Relaxed surfaces of SrCa2Lu6O12 (P-6)

Miller indices refer to the conventional cell with roughly a = 9.9 Å, c = 3.3 Å. A slab's termination, or an adsorbate's site, needn't be the most stable one. Unless it was free, the lattice is the bulk crystal's, which may come from another functional.

A (10-10) slab (4 Ca, 12 Lu, 24 O and 2 Sr atoms), relaxed in r2SCAN with the first 19 atoms held:
42
Lattice="3.3054 0 0 0 9.9551 0 0 0 32.3013" pbc="T T F"
O 1.653 8.23 12.271
O 1.653 1.32 12.973
O 0 3.707 13.408
O 0 6.659 14.12
Lu 0 1.729 14.507
Lu 1.653 8.24 14.509
Ca 1.653 4.978 14.617
O 0 9.556 14.859
O 1.653 1.831 15.98
O 0 4.566 16.321
O 1.653 7.732 16.66
Sr 0 0 17.49
Lu 1.653 3.439 17.495
Lu 0 6.507 17.485
O 0 2.478 18.46
O 1.653 5.383 18.606
O 0 7.876 19.152
O 1.653 0.393 19.831
Ca 0 4.978 20.364
O 0 9.622 7.803
O 1.653 3.045 8.336
Lu 0 1.619 8.763
Lu 1.653 8.653 8.76
Sr 0 4.75 9.184
O 0 7.302 9.576
O 1.653 0.404 9.979
O 0 2.699 10.685
O 1.653 5.352 11.223
Ca 0 0.141 11.691
Lu 0 6.781 11.784
Lu 1.653 3.236 11.91
Lu 0 1.633 20.497
Lu 1.653 8.195 20.462
O 1.653 3.193 20.943
O 1.653 6.28 21.523
O 0 8.813 21.932
O 0 1.653 22.938
Lu 1.653 3.294 23.043
Lu 0 6.781 23.178
Ca 1.653 9.763 23.255
O 0 4.569 23.416
O 1.653 7.724 24.102

A (10-10) slab (4 Ca, 12 Lu, 24 O and 2 Sr atoms), relaxed in r2SCAN with the first 18 atoms held:
42
Lattice="3.3054 0 0 0 9.9551 0 0 0 32.0968" pbc="T T F"
O 0 4.578 12.029
O 1.653 6.808 13.149
O 0 9.544 13.491
O 1.653 2.754 13.83
Lu 0 1.53 14.654
Sr 0 4.978 14.66
Lu 1.653 8.417 14.665
O 0 7.456 15.629
O 1.653 0.406 15.775
O 0 2.899 16.321
O 1.653 5.37 17.001
Ca 0 0 17.534
Lu 1.653 3.254 17.636
Lu 0 6.697 17.649
O 1.653 8.23 18.062
O 1.653 1.32 18.764
O 0 3.707 19.199
O 0 6.659 19.911
O 0 7.164 8.035
O 1.653 0.393 8.802
Lu 1.653 8.104 8.945
Ca 0 5.146 8.992
Lu 0 1.679 9.139
O 1.653 3.311 9.243
O 1.653 6.213 10.233
O 0 8.62 10.627
O 0 1.728 11.249
Lu 1.653 3.309 11.684
Lu 0 6.741 11.711
Ca 1.653 9.903 11.69
Lu 0 1.757 20.249
Lu 1.653 8.203 20.314
Ca 1.653 4.911 20.459
O 0 9.546 20.546
O 1.653 1.837 21.709
O 0 4.567 22.104
O 1.653 7.942 22.642
Sr 0 0.096 22.975
Lu 0 6.319 23.312
Lu 1.653 3.324 23.466
O 0 2.2 24.115
O 1.653 5.434 24.25

A (11-20) slab (12 Ca, 36 Lu, 72 O and 6 Sr atoms), relaxed in r2SCAN with the first 56 atoms held:
126
Lattice="6.6107 0 0 0 17.2427 0 0 0 30.3326" pbc="T T F"
O 1.653 1.116 12.272
O 4.958 1.116 12.272
O 1.653 10.962 12.285
O 4.958 10.962 12.285
Ca 0 2.874 12.678
Ca 3.305 2.874 12.678
Sr 0 8.621 12.678
Sr 3.305 8.621 12.678
Ca 1.653 14.369 12.678
Ca 4.958 14.369 12.678
O 0 5.99 13.077
O 3.305 5.99 13.077
O 0 16.074 13.089
O 3.305 16.074 13.089
O 0 13.161 13.948
O 3.305 13.161 13.948
Lu 1.653 0.005 14.216
Lu 4.958 0.005 14.216
O 1.653 3.402 14.403
O 4.958 3.402 14.403
Lu 1.653 5.64 14.393
Lu 4.958 5.64 14.393
Lu 1.653 11.597 14.402
Lu 4.958 11.597 14.402
O 0 10.283 14.756
O 3.305 10.283 14.756
O 1.653 7.791 14.901
O 4.958 7.791 14.901
O 0 0.97 15.177
O 3.305 0.97 15.177
O 1.653 15.732 15.824
O 4.958 15.732 15.824
Lu 0 2.989 15.936
Lu 3.305 2.989 15.936
Lu 0 14.259 15.926
Lu 3.305 14.259 15.926
O 0 5.251 15.973
O 3.305 5.251 15.973
Lu 0 8.616 16.126
Lu 3.305 8.616 16.126
O 1.653 12.726 16.335
O 4.958 12.726 16.335
O 1.653 9.737 17.249
O 4.958 9.737 17.249
O 1.653 2.341 17.262
O 4.958 2.341 17.262
Sr 0 0 17.655
Sr 3.305 0 17.655
Ca 1.653 5.748 17.655
Ca 4.958 5.748 17.655
Ca 0 11.495 17.655
Ca 3.305 11.495 17.655
O 0 7.452 18.066
O 3.305 7.452 18.066
O 0 14.612 18.055
O 3.305 14.612 18.055
Ca 1.613 5.976 7.855
Ca 6.593 11.849 7.859
O 0.018 13.955 8.03
O 3.316 14.613 8.113
O 0.172 7.659 8.188
Sr 3.331 16.86 8.189
O 3.16 7.427 8.423
O 0.128 4.495 8.981
O 3.153 4.468 8.981
Lu 4.969 8.313 9.252
Lu 4.956 3.19 9.424
Lu 1.655 8.67 9.432
O 1.577 11.805 9.382
O 5.043 11.918 9.4
Lu 1.676 14.127 9.391
Lu 4.965 14.139 9.388
O 3.352 1.664 9.581
Lu 1.642 3.009 9.632
O 6.532 1.754 9.778
O 1.732 16.292 10.054
O 4.881 16.274 10.082
O 3.425 9.433 10.332
O 6.508 9.487 10.33
Lu 3.336 11.507 10.806
Lu 3.289 5.712 10.887
O 4.984 7.047 10.926
Lu 0.008 5.66 10.964
O 1.617 7.143 10.961
Lu 6.604 11.558 11.022
O 3.304 13.724 10.958
O 0.018 13.825 11.002
Lu 6.601 17.198 11.033
Lu 3.314 -0.001 11.262
O 4.936 4.107 11.301
O 1.66 4.091 11.427
O 3.277 4.496 18.876
O 0.009 4.488 18.98
Lu 1.641 8.598 19.099
Lu 4.964 8.659 19.325
Lu 4.97 14.355 19.29
Lu 1.633 2.885 19.371
Lu 4.949 2.892 19.421
O 4.944 12.081 19.355
O 1.688 12.17 19.401
Lu 1.645 14.37 19.396
O 4.972 16.625 19.405
O 1.647 16.574 19.498
O 6.595 1.693 19.911
O 3.317 1.731 20.107
O 0.069 9.64 20.241
O 3.226 9.6 20.291
O 4.996 6.828 20.522
Lu 3.293 5.542 20.711
O 1.587 6.93 20.771
Lu 6.572 5.39 20.885
O 6.579 14.195 20.918
O 3.382 14.449 20.947
Lu 3.306 11.776 20.968
Lu 6.606 11.874 20.967
Lu 3.383 16.757 20.976
Lu 0.121 17.127 21.047
O 1.723 4.082 21.354
O 4.805 4.101 21.371
Sr 1.557 9.053 22.143
O 1.855 0.483 22.178
Ca 2.949 2.414 22.235
O 1.641 11.305 22.213
O 4.943 12.119 22.272
O 5.054 16.648 22.296
Ca 5.037 14.356 22.546
